Relaxed structures from a DFT study of these cases:
- an O vacancy with added NH near the interface of amorphous HfO2 on amorphous InGa3Zn2O8
- an O vacancy near the interface of amorphous HfO2 on amorphous InGa3Zn2O8

They can include metastable forms and reference structures, such as a clean host or a free molecule. Learned potentials proposed many of the starting structures, and made any amorphous part.

A periodic cell (Ga30HHf40In10NO159Zn20, charge +3, net moment 1 μB), relaxed in r2SCAN:
261
Lattice="11 0 0 0 11 0 0 0 25.96" pbc="T T T"
Ga 0.859 4.932 0.146
O 0.629 1.45 0.48
Ga 1.809 9.433 0.555
O 4.353 10.977 0.639
O 4.514 5.77 0.72
O 0.475 8.171 0.843
Zn 4.825 1.875 0.946
O 10.278 5.897 0.929
O 3.427 8.489 0.898
In 9.722 2.458 1.078
O 7.73 9.971 1.313
O 1.827 5.615 1.628
Zn 7.315 0.854 1.747
O 7.202 5.877 1.696
Zn 7.101 7.983 1.76
In 9.816 9.822 1.847
Zn 5.716 4.592 1.996
O 1.055 10.418 1.966
O 3.213 2.007 2.132
O 6.217 2.643 2.131
Ga 4.537 9.796 2.096
Ga 1.436 1.334 2.203
Zn 2.68 3.884 2.331
Ga 0.468 6.838 2.267
In 3.456 6.835 2.429
O 9.054 7.798 2.355
O 9.369 0.879 2.477
O 8.889 3.706 2.541
Ga 8.911 5.585 2.533
O 0.805 3.151 2.559
O 5.274 8.095 2.825
O 5.81 0.071 3.006
O 1.682 7.888 3.182
O 4.16 4.823 3.284
O 3.375 10.197 3.481
Zn 7.503 2.918 3.619
O 10.599 5.801 3.56
Zn 4.099 1.058 3.694
Ga 1.536 9.696 3.741
Ga 0.334 4.167 4.043
O 10.299 9.658 4.046
O 1.187 0.748 4.107
O 8.151 6.037 4.284
In 10.082 0.817 4.514
In 9.053 7.936 4.488
Ga 6.736 10.602 4.503
O 3.592 6.943 4.727
Ga 5.472 7.805 4.696
O 7.089 8.832 4.749
O 8.016 0.921 4.974
O 10.323 2.967 5.049
O 1.837 4.673 5.068
Ga 3.676 5.073 5.085
O 3.663 2.044 5.241
O 6.599 3.539 5.162
Ga 7.273 5.168 5.597
O 1.669 9.331 5.619
O 5.814 6.283 5.721
O 5.841 0.178 6.017
In 1.949 1.185 6.043
Ga 2.775 7.971 6.032
Zn 5.047 2.86 6.229
O 4.568 8.625 6.35
O 9.803 7.805 6.425
O 10.831 0.329 6.598
Zn 10.985 9.312 6.58
Ga 7.433 1.043 6.781
Ga 10.449 3.244 6.849
O 3.904 4.519 6.925
Zn 1.705 5.119 7.013
O 8.155 5.112 7.243
Ga 4.73 10.288 7.151
O 1.178 2.684 7.317
O 10.803 4.968 7.347
O 3.051 -0.001 7.439
Zn 5.533 7.155 7.415
Ga 9.557 6.351 7.495
O 2.123 7.047 7.489
O 6.286 2.245 7.615
O 9.091 2.207 7.609
O 8.271 10.667 7.79
Ga 9.905 0.479 8.26
O 7.2 7.56 8.308
In 7.711 3.532 8.646
O 0.3 9.734 8.637
O 5.719 10.271 8.703
Ga 7.389 9.311 8.816
Ga 4.231 4.608 8.893
Ga 2.118 10.266 8.868
O 4.524 6.603 8.978
Zn 1.739 2.589 9.086
O 10.059 6.878 9.213
Zn 5.411 1.422 9.252
O 3.802 2.795 9.29
Ga 2.669 7.183 9.316
O 6.077 4.579 9.539
O 3.314 9.009 9.479
O 2.539 5.298 9.705
O 1.851 0.695 9.941
Ga 10.618 8.584 9.976
O 9.854 0.937 10.09
O 7.057 2.07 10.137
In 6.363 6.573 10.124
O 8.837 9.252 10.115
O 8.949 4.015 10.393
Ga 9.747 5.663 10.534
O 1.23 7.71 10.579
O 6.345 8.663 10.64
Ga 4.726 9.675 10.622
O 4.761 0.495 10.851
O 1.186 3.034 10.875
Ga 8.246 1.021 11.022
Zn 0.461 0.353 11.199
In 3.261 1.868 11.239
O 8.287 6.63 11.22
Ga 1.96 4.736 11.378
Zn 7.052 3.606 11.495
O 0.053 5.181 11.714
Ga 7.891 8.952 11.697
O 10.948 9.523 11.842
In 10.272 3.07 12.081
O 3.471 3.753 12.171
O 5.745 5.984 12.237
H 8.083 6.518 12.166
O 7.738 10.734 12.249
O 4.334 8.94 12.307
O 8.167 2.205 12.527
Ga 1.054 7.994 12.451
O 2.591 0.661 12.777
N 6.221 4.826 12.768
O 10.836 1.192 12.888
O 2.095 6.191 12.852
Zn 5.711 7.849 13.167
O 7.639 8.068 13.263
O 10.537 7.336 13.373
Zn 10.052 10.307 13.401
Zn 3.419 10.044 13.517
O 1.169 3.461 13.676
O 9.629 4.205 13.797
Ga 2.953 3.841 13.939
Hf 0.19 5.476 13.863
O 2.005 8.58 14.02
Hf 7.337 0.957 14.065
Hf 1.438 1.301 14.277
O 4.107 5.122 14.609
Zn 8.95 7.474 14.611
O 5.689 2.175 14.652
Hf 3.123 6.947 14.677
O 8.718 10.714 14.781
O 4.9 7.878 14.921
Hf 5.795 4.16 14.996
O 0.272 10.65 14.98
O 5.933 10.662 15.086
O 2.997 2.524 15.312
O 2.897 10.871 15.307
O 8.398 2.217 15.356
O 1.622 5.646 15.351
O 7.349 5.23 15.554
O 10.05 5.986 15.599
Hf 9.081 4.153 15.832
O 0.445 1.933 15.956
Hf 4.577 0.893 16.115
O 7.929 7.995 16.14
Hf 9.775 0.853 16.161
Hf 1.418 9.441 16.174
Hf 6.092 8.934 16.35
O 2.604 7.726 16.542
O 10.883 8.137 16.724
O 5.445 4.073 16.98
O 10.906 4.107 16.988
Hf 0.624 6.23 17.067
Hf 1.765 3.011 17.159
O 4.638 9.917 17.41
O 10.006 10.427 17.548
O 5.94 1.283 17.551
O 5.446 7.353 17.57
O 8.391 4.352 17.715
O 3.45 1.903 17.783
Hf 6.806 5.721 17.797
Hf 9.017 8.569 17.792
O 9.459 1.887 17.914
O 7.309 9.754 17.916
O 2.002 10.185 17.852
O 2.115 4.854 17.992
Hf 3.617 8.171 18.385
O 1.016 1.9 18.644
Hf 5.258 2.938 18.743
O 8.183 6.915 18.696
Hf 10.033 3.702 18.914
O 10.709 5.803 18.866
O 1.621 7.585 18.951
Hf 6.471 0.129 19.269
Hf 10.102 0.508 19.288
Hf 2.668 0.559 19.303
O 6.03 4.857 19.386
O 10.091 8.476 19.548
O 3.797 6.523 19.615
O 6.914 2.199 19.747
O 4.634 1.013 19.913
Hf 1.765 5.692 19.907
O 3.361 9.515 19.976
O 8.379 10.897 20.119
O 8.82 4.582 20.241
O 0.798 10.832 20.183
O 0.69 3.997 20.346
O 4.177 3.501 20.386
O 9.86 2.157 20.488
Hf 9.438 6.543 20.457
Hf 0.897 8.816 20.502
O 6.151 9.851 20.893
O 2.369 1.663 21.109
Hf 4.725 5.398 21.141
Hf 7.606 3.319 21.302
O 0.391 6.838 21.255
O 8.044 7.739 21.314
Hf 0.576 2.376 21.55
O 2.658 5.655 21.716
Hf 4.376 9.113 21.83
Hf 8.086 9.683 21.809
O 10.258 9.518 21.915
Hf 4.204 2.088 21.992
O 6.621 4.962 21.952
O 5.284 7.248 21.977
O 2.301 8.495 22.051
O 4.224 0.028 22.49
O 6.227 2.192 22.473
O 9.12 5.751 22.461
O 8.708 2.862 22.93
O 4.234 4.033 22.868
Hf 7.224 6.728 22.942
Hf 1.653 6.835 23.058
O 0.421 0.999 23.246
O 0.512 3.527 23.162
O 7.168 8.77 23.464
O 8.656 10.823 23.467
Hf 10.648 10.214 23.725
Hf 9.666 4.425 23.868
O 3.181 1.788 24.01
O 0.382 8.286 23.962
O 4.244 8.972 23.988
Hf 7.119 2.238 24.394
O 5.79 6.009 24.45
O 3.102 6.394 24.387
O 0.314 5.856 24.476
Hf 3.943 10.919 24.537
O 6.077 0.363 24.653
Hf 1.284 2.202 24.707
O 8.476 6.662 24.717
Hf 4.149 4.518 24.766
O 8.04 3.98 25.045
O 1.923 10.431 24.988
Hf 7.495 9.999 25.146
Hf 4.625 7.511 25.34
O 5.438 3.047 25.382
Hf 10.201 7.425 25.369
O 10.678 3.551 25.538
O 2.346 3.862 25.529
O 9.592 9.465 25.457
Zn 7.223 5.546 25.787
O 8.199 1.315 25.889
O 6.282 8.431 25.947

A periodic cell (Ga30HHf40In10NO159Zn20, charge +4, net moment 2 μB), relaxed in r2SCAN:
261
Lattice="11 0 0 0 11 0 0 0 25.96" pbc="T T T"
Ga 0.867 4.928 0.173
O 0.623 1.441 0.471
Ga 1.822 9.419 0.555
O 4.361 10.977 0.637
O 4.526 5.766 0.723
O 0.532 8.121 0.818
Zn 4.827 1.877 0.947
O 10.28 5.887 0.947
O 3.448 8.489 0.899
In 9.701 2.457 1.061
O 7.731 9.967 1.329
O 1.837 5.612 1.652
O 7.223 5.887 1.709
Zn 7.308 0.852 1.753
Zn 7.126 7.983 1.762
In 9.82 9.841 1.853
Zn 5.735 4.598 2.012
O 1.046 10.407 1.957
O 3.217 2.005 2.127
O 6.222 2.644 2.136
Ga 4.548 9.795 2.091
Ga 1.436 1.338 2.188
Zn 2.704 3.883 2.346
Ga 0.471 6.844 2.278
In 3.458 6.84 2.425
O 9.101 7.818 2.352
O 9.373 0.887 2.472
O 8.896 3.696 2.546
Ga 8.932 5.569 2.538
O 0.822 3.157 2.551
O 5.287 8.098 2.812
O 5.815 0.073 3.009
O 1.68 7.898 3.194
O 4.183 4.835 3.291
O 3.383 10.197 3.474
Zn 7.514 2.901 3.624
O 10.611 5.8 3.573
Zn 4.106 1.059 3.683
Ga 1.546 9.709 3.736
Ga 0.367 4.174 4.034
O 1.199 0.754 4.093
O 10.299 9.682 4.077
O 8.17 6.051 4.287
In 10.095 0.842 4.502
In 9.065 7.949 4.484
Ga 6.752 10.613 4.5
O 3.596 6.967 4.719
Ga 5.477 7.822 4.672
O 7.097 8.841 4.75
O 8.022 0.956 4.951
O 10.353 2.978 5.042
O 1.872 4.681 5.064
Ga 3.712 5.103 5.088
O 3.68 2.04 5.234
O 6.627 3.548 5.17
Ga 7.284 5.184 5.589
O 1.682 9.363 5.623
O 5.803 6.28 5.685
O 5.87 0.191 6.024
In 1.963 1.194 6.03
Ga 2.771 7.988 6.019
Zn 5.051 2.883 6.209
O 4.57 8.649 6.335
O 9.814 7.826 6.425
Zn 10.977 9.351 6.545
O 10.857 0.37 6.602
Ga 7.448 1.093 6.755
Ga 10.487 3.253 6.835
O 3.936 4.532 6.938
Zn 1.724 5.117 6.998
Ga 4.74 10.308 7.138
O 1.222 2.721 7.303
O 10.814 4.981 7.341
O 8.133 5.165 7.266
O 3.071 0.025 7.442
Zn 5.51 7.177 7.361
Ga 9.583 6.366 7.48
O 2.15 7.047 7.484
O 9.117 2.238 7.598
O 6.293 2.285 7.599
O 8.297 10.714 7.754
O 7.191 7.632 8.232
Ga 9.93 0.511 8.263
In 7.735 3.545 8.617
O 0.31 9.745 8.62
Ga 7.416 9.373 8.748
O 5.726 10.289 8.707
Ga 2.124 10.273 8.85
Ga 4.247 4.618 8.909
O 4.569 6.588 8.954
Zn 1.759 2.589 9.074
Zn 5.416 1.434 9.233
O 10.039 6.889 9.216
O 3.833 2.815 9.302
Ga 2.682 7.194 9.309
O 3.33 9.013 9.463
O 6.132 4.581 9.676
O 2.579 5.324 9.726
O 1.86 0.706 9.921
In 6.439 6.639 9.997
Ga 10.631 8.599 9.954
O 9.884 0.952 10.1
O 7.106 2.024 10.057
O 8.834 9.265 10.064
O 8.951 4.016 10.399
Ga 9.745 5.672 10.536
O 1.236 7.721 10.568
Ga 4.739 9.707 10.588
O 6.337 8.654 10.66
O 4.777 0.524 10.857
O 1.203 3.051 10.857
Ga 8.268 1.024 11.022
Zn 0.503 0.354 11.229
In 3.257 1.875 11.242
O 8.254 6.616 11.207
Zn 7.056 3.579 11.386
Ga 1.972 4.745 11.38
O 0.054 5.191 11.702
Ga 7.922 8.961 11.652
O 10.926 9.521 11.827
In 10.285 3.079 12.057
O 3.474 3.746 12.19
H 8.057 6.604 12.165
O 5.679 5.918 12.27
O 4.32 9.015 12.294
O 7.801 10.726 12.251
Ga 1.036 7.994 12.438
O 8.04 2.234 12.513
O 2.468 0.643 12.712
N 6.211 4.879 12.703
O 2.096 6.181 12.847
O 10.77 1.206 12.891
O 7.654 8.059 13.22
Zn 5.75 8.167 13.218
O 10.521 7.33 13.354
Zn 10.011 10.327 13.384
Zn 3.328 10.069 13.486
O 1.137 3.458 13.646
O 9.607 4.198 13.771
Ga 2.914 3.855 13.948
Hf 0.173 5.468 13.853
O 1.997 8.565 14.003
Hf 7.307 0.957 14.075
Hf 1.404 1.309 14.285
O 4.12 5.109 14.596
Zn 8.975 7.507 14.613
O 5.648 2.116 14.712
Hf 3.119 6.94 14.672
O 8.686 10.71 14.79
O 4.906 7.856 14.906
O 0.242 10.643 14.972
O 5.932 10.602 15.073
Hf 5.707 4.07 15.162
O 2.943 2.546 15.317
O 1.616 5.625 15.334
O 2.852 10.883 15.275
O 8.368 2.21 15.354
O 7.279 5.167 15.535
O 10.03 5.973 15.581
Hf 9.051 4.148 15.808
O 0.408 1.928 15.955
O 7.938 7.988 16.133
Hf 4.567 0.776 16.177
Hf 9.745 0.84 16.166
Hf 1.392 9.432 16.175
Hf 6.095 8.891 16.366
O 2.588 7.716 16.528
O 10.866 8.12 16.722
O 10.883 4.098 16.978
O 5.367 4.045 17.061
Hf 0.608 6.206 17.062
Hf 1.745 2.993 17.165
O 4.597 9.904 17.34
O 5.932 1.245 17.588
O 5.43 7.329 17.572
O 9.988 10.416 17.554
O 8.365 4.348 17.693
O 3.429 1.869 17.794
Hf 9.013 8.561 17.809
O 1.988 10.184 17.841
O 9.432 1.879 17.917
Hf 6.798 5.706 17.858
O 7.28 9.72 17.941
O 2.095 4.841 17.985
Hf 3.589 8.141 18.394
O 0.985 1.875 18.646
O 8.159 6.909 18.709
Hf 5.232 2.885 18.809
Hf 10.014 3.693 18.909
O 10.69 5.795 18.856
O 1.611 7.573 18.953
Hf 6.494 0.116 19.315
Hf 2.655 0.542 19.322
Hf 10.115 0.514 19.289
O 6.019 4.827 19.423
O 3.786 6.501 19.616
O 10.08 8.454 19.555
O 6.915 2.179 19.779
O 4.63 1.003 19.931
Hf 1.755 5.68 19.912
O 3.389 9.504 19.957
O 8.4 10.877 20.13
O 8.791 4.572 20.218
O 0.8 10.806 20.182
O 0.671 3.99 20.333
O 4.149 3.488 20.415
O 9.848 2.153 20.498
Hf 9.435 6.521 20.466
Hf 0.874 8.798 20.524
O 6.166 9.852 20.931
O 2.351 1.661 21.113
Hf 4.714 5.387 21.171
Hf 7.608 3.315 21.328
O 0.385 6.818 21.259
O 8.049 7.725 21.319
Hf 0.561 2.386 21.567
O 2.646 5.64 21.721
Hf 4.376 9.103 21.837
Hf 8.11 9.667 21.831
O 10.276 9.505 21.926
Hf 4.185 2.081 22.025
O 6.613 4.95 21.973
O 5.287 7.239 21.982
O 2.305 8.478 22.044
O 9.118 5.718 22.439
O 4.202 0.018 22.491
O 6.214 2.189 22.483
O 4.228 4.035 22.887
Hf 7.236 6.712 22.947
O 8.696 2.87 22.962
Hf 1.656 6.82 23.073
O 0.499 3.539 23.171
O 0.424 1.001 23.252
O 7.218 8.743 23.491
O 8.68 10.812 23.48
Hf 10.67 10.209 23.744
Hf 9.648 4.445 23.91
O 3.178 1.782 24.016
O 0.378 8.27 23.959
O 4.262 8.965 23.988
Hf 7.111 2.225 24.404
O 3.117 6.396 24.389
O 0.327 5.85 24.495
O 5.808 6.003 24.459
Hf 3.94 10.909 24.541
O 6.077 0.347 24.64
Hf 1.278 2.216 24.71
O 8.521 6.565 24.702
Hf 4.152 4.52 24.788
O 1.92 10.407 24.98
O 8.051 3.937 25.111
Hf 7.508 10.005 25.16
Hf 4.647 7.509 25.344
O 5.436 3.038 25.385
Hf 10.212 7.418 25.383
O 10.686 3.551 25.549
O 2.351 3.862 25.543
O 9.61 9.454 25.48
Zn 7.224 5.524 25.804
O 8.191 1.275 25.888
O 6.307 8.422 25.947

A periodic cell (Ga30HHf40In10NO159Zn20, charge +2), relaxed in r2SCAN:
261
Lattice="11 0 0 0 11 0 0 0 25.96" pbc="T T T"
Ga 0.834 4.921 0.13
O 0.617 1.453 0.502
Ga 1.787 9.436 0.565
O 4.348 10.972 0.649
O 4.488 5.758 0.732
O 0.424 8.194 0.849
Zn 4.815 1.871 0.943
O 10.253 5.897 0.923
O 3.4 8.481 0.904
In 9.715 2.454 1.085
O 7.706 9.97 1.302
O 1.802 5.617 1.608
Zn 7.299 0.851 1.737
O 7.181 5.864 1.687
Zn 7.075 7.976 1.758
In 9.792 9.815 1.843
Zn 5.686 4.589 1.99
O 1.045 10.421 1.981
O 3.201 2.006 2.136
O 6.2 2.645 2.129
Ga 4.52 9.794 2.105
Ga 1.426 1.333 2.22
Zn 2.658 3.885 2.306
Ga 0.45 6.836 2.255
In 3.437 6.829 2.437
O 9.016 7.793 2.361
O 9.348 0.873 2.484
O 8.879 3.71 2.539
Ga 8.89 5.591 2.531
O 0.792 3.153 2.574
O 5.255 8.094 2.832
O 5.796 0.075 3.015
O 1.667 7.881 3.174
O 4.125 4.817 3.289
O 3.359 10.197 3.491
Zn 7.486 2.932 3.611
O 10.582 5.807 3.554
Zn 4.085 1.061 3.706
Ga 1.515 9.69 3.748
O 10.286 9.65 4.036
O 1.171 0.753 4.122
Ga 0.305 4.17 4.051
O 8.138 6.029 4.287
In 10.066 0.81 4.524
In 9.037 7.933 4.497
Ga 6.722 10.611 4.515
O 3.582 6.935 4.735
Ga 5.461 7.809 4.704
O 7.076 8.84 4.749
O 8.01 0.911 4.999
O 10.294 2.97 5.056
O 1.798 4.684 5.087
Ga 3.637 5.059 5.089
O 3.645 2.06 5.246
O 6.58 3.54 5.154
Ga 7.257 5.164 5.604
O 1.644 9.314 5.619
O 5.824 6.306 5.735
O 5.822 0.196 6.023
Ga 2.772 7.975 6.036
In 1.925 1.216 6.055
Zn 5.04 2.864 6.242
O 9.77 7.816 6.44
O 4.56 8.632 6.35
O 10.813 0.322 6.608
Zn 10.976 9.303 6.609
Ga 7.426 1.043 6.806
Ga 10.398 3.269 6.858
O 3.908 4.523 6.913
Zn 1.641 5.17 7.016
Ga 4.712 10.296 7.153
O 1.13 2.704 7.321
O 10.747 5 7.328
O 8.121 5.105 7.256
O 3.027 0.007 7.43
Zn 5.559 7.167 7.433
Ga 9.486 6.38 7.534
O 2.103 7.067 7.492
O 9.059 2.203 7.615
O 6.284 2.255 7.632
O 8.251 10.662 7.828
Ga 9.886 0.482 8.27
O 7.222 7.547 8.336
In 7.702 3.549 8.703
O 0.291 9.738 8.653
O 5.706 10.277 8.694
Ga 4.213 4.625 8.881
Ga 7.378 9.3 8.867
Ga 2.106 10.286 8.876
O 4.512 6.626 8.97
Zn 1.706 2.629 9.085
Zn 5.381 1.446 9.236
O 10.059 6.892 9.236
O 3.769 2.811 9.264
Ga 2.669 7.202 9.317
O 6.041 4.587 9.539
O 3.308 9.031 9.47
O 2.516 5.311 9.681
O 1.818 0.72 9.936
Ga 10.633 8.585 10.007
O 9.806 0.934 10.099
O 6.99 2.124 10.2
In 6.314 6.578 10.188
O 8.853 9.216 10.167
O 9.089 3.975 10.296
Ga 9.731 5.666 10.544
O 1.249 7.718 10.593
O 6.365 8.716 10.613
Ga 4.723 9.702 10.614
O 4.724 0.523 10.814
O 1.182 3.054 10.882
Ga 8.211 1.072 11.048
Zn 0.421 0.384 11.189
In 3.233 1.895 11.225
O 8.229 6.511 11.284
Ga 1.951 4.763 11.367
Zn 6.791 3.568 11.581
O 0.059 5.217 11.733
Ga 7.883 8.967 11.735
O 0.001 9.544 11.855
In 10.234 3.109 12.062
O 3.48 3.792 12.127
H 7.889 6.026 12.08
O 5.587 6.07 12.18
O 4.349 8.98 12.297
O 7.699 10.77 12.252
O 8.165 2.243 12.548
Ga 1.105 8.008 12.471
O 2.657 0.693 12.805
N 6.375 4.964 12.803
O 10.859 1.241 12.882
O 2.123 6.218 12.864
Zn 5.714 7.812 13.135
O 7.625 8.168 13.317
O 10.581 7.371 13.403
Zn 10.13 10.273 13.428
Zn 3.511 10.081 13.56
O 1.226 3.507 13.678
O 9.685 4.207 13.826
Ga 3.017 3.922 13.903
Hf 0.228 5.503 13.881
O 2.06 8.609 14.046
Hf 7.398 0.939 14.082
Hf 1.466 1.378 14.235
O 5.763 2.243 14.556
O 4.185 5.171 14.606
Zn 8.915 7.413 14.557
Hf 3.192 6.982 14.69
Hf 5.946 4.267 14.778
O 8.798 10.7 14.779
O 4.934 7.97 14.915
O 0.37 10.681 14.957
O 5.964 10.726 15.164
O 3.059 2.589 15.258
O 3.042 10.913 15.335
O 8.471 2.2 15.369
O 1.681 5.672 15.367
O 7.447 5.261 15.605
O 10.097 5.992 15.623
Hf 9.142 4.143 15.857
Hf 4.626 1.143 15.979
O 0.516 1.94 15.962
O 7.946 7.981 16.116
Hf 9.856 0.837 16.168
Hf 1.497 9.46 16.156
Hf 6.154 8.937 16.396
O 2.707 7.761 16.557
O 10.977 8.139 16.699
O 5.535 4.036 16.916
O 10.953 4.104 16.998
Hf 1.825 3.05 17.14
Hf 0.677 6.233 17.082
O 5.933 1.273 17.503
O 5.492 7.265 17.508
O 10.13 10.395 17.528
O 3.496 1.931 17.72
O 8.448 4.29 17.743
Hf 9.101 8.527 17.736
Hf 6.831 5.66 17.754
O 4.906 9.772 17.845
O 7.472 9.78 17.845
O 2.125 10.199 17.82
O 9.51 1.828 17.932
O 2.16 4.874 18.005
Hf 3.687 8.123 18.421
O 1.108 1.976 18.642
Hf 5.288 2.937 18.692
O 8.239 6.886 18.657
Hf 10.079 3.657 18.921
O 10.742 5.778 18.877
O 1.644 7.554 18.938
Hf 6.353 0.008 19.165
Hf 10.01 0.407 19.315
Hf 2.65 0.583 19.261
O 6.07 4.816 19.384
O 10.121 8.481 19.527
O 3.833 6.496 19.634
O 6.885 2.147 19.723
O 4.59 0.985 19.894
Hf 1.767 5.667 19.922
O 3.235 9.459 20.041
O 0.778 10.826 20.127
O 8.278 10.852 20.106
O 8.871 4.548 20.273
O 4.178 3.482 20.361
O 0.702 3.978 20.383
Hf 9.443 6.538 20.438
O 9.878 2.095 20.47
Hf 0.964 8.814 20.476
O 6.08 9.779 20.856
O 2.36 1.621 21.131
Hf 4.733 5.361 21.144
Hf 7.579 3.289 21.247
O 0.396 6.841 21.242
O 8.03 7.72 21.301
Hf 0.573 2.329 21.548
O 2.659 5.657 21.728
Hf 4.34 9.087 21.845
Hf 8.018 9.665 21.786
O 6.626 4.942 21.948
O 10.208 9.548 21.877
Hf 4.204 2.058 21.957
O 5.261 7.217 21.993
O 2.262 8.495 22.113
O 4.231 0.009 22.499
O 6.221 2.172 22.463
O 9.121 5.773 22.489
O 8.704 2.833 22.881
O 4.224 4.002 22.855
Hf 7.204 6.716 22.94
Hf 1.62 6.822 23.06
O 0.522 3.492 23.162
O 0.393 0.977 23.257
O 7.094 8.763 23.443
O 8.595 10.809 23.454
Hf 10.584 10.201 23.692
Hf 9.674 4.375 23.814
O 0.328 8.279 23.948
O 3.173 1.774 24.014
O 4.212 8.958 24.006
Hf 7.114 2.231 24.373
O 3.069 6.371 24.396
O 0.28 5.846 24.471
O 5.758 5.987 24.453
Hf 3.935 10.911 24.543
O 6.066 0.361 24.667
Hf 1.279 2.169 24.715
Hf 4.13 4.495 24.748
O 8.405 6.745 24.74
O 8.023 4 24.975
O 1.921 10.447 25.01
Hf 7.458 9.966 25.133
Hf 4.59 7.489 25.344
O 5.432 3.042 25.376
Hf 10.162 7.419 25.363
O 9.553 9.467 25.445
O 10.655 3.538 25.526
O 2.327 3.844 25.532
Zn 7.214 5.538 25.776
O 8.19 1.347 25.893
O 6.24 8.421 25.955
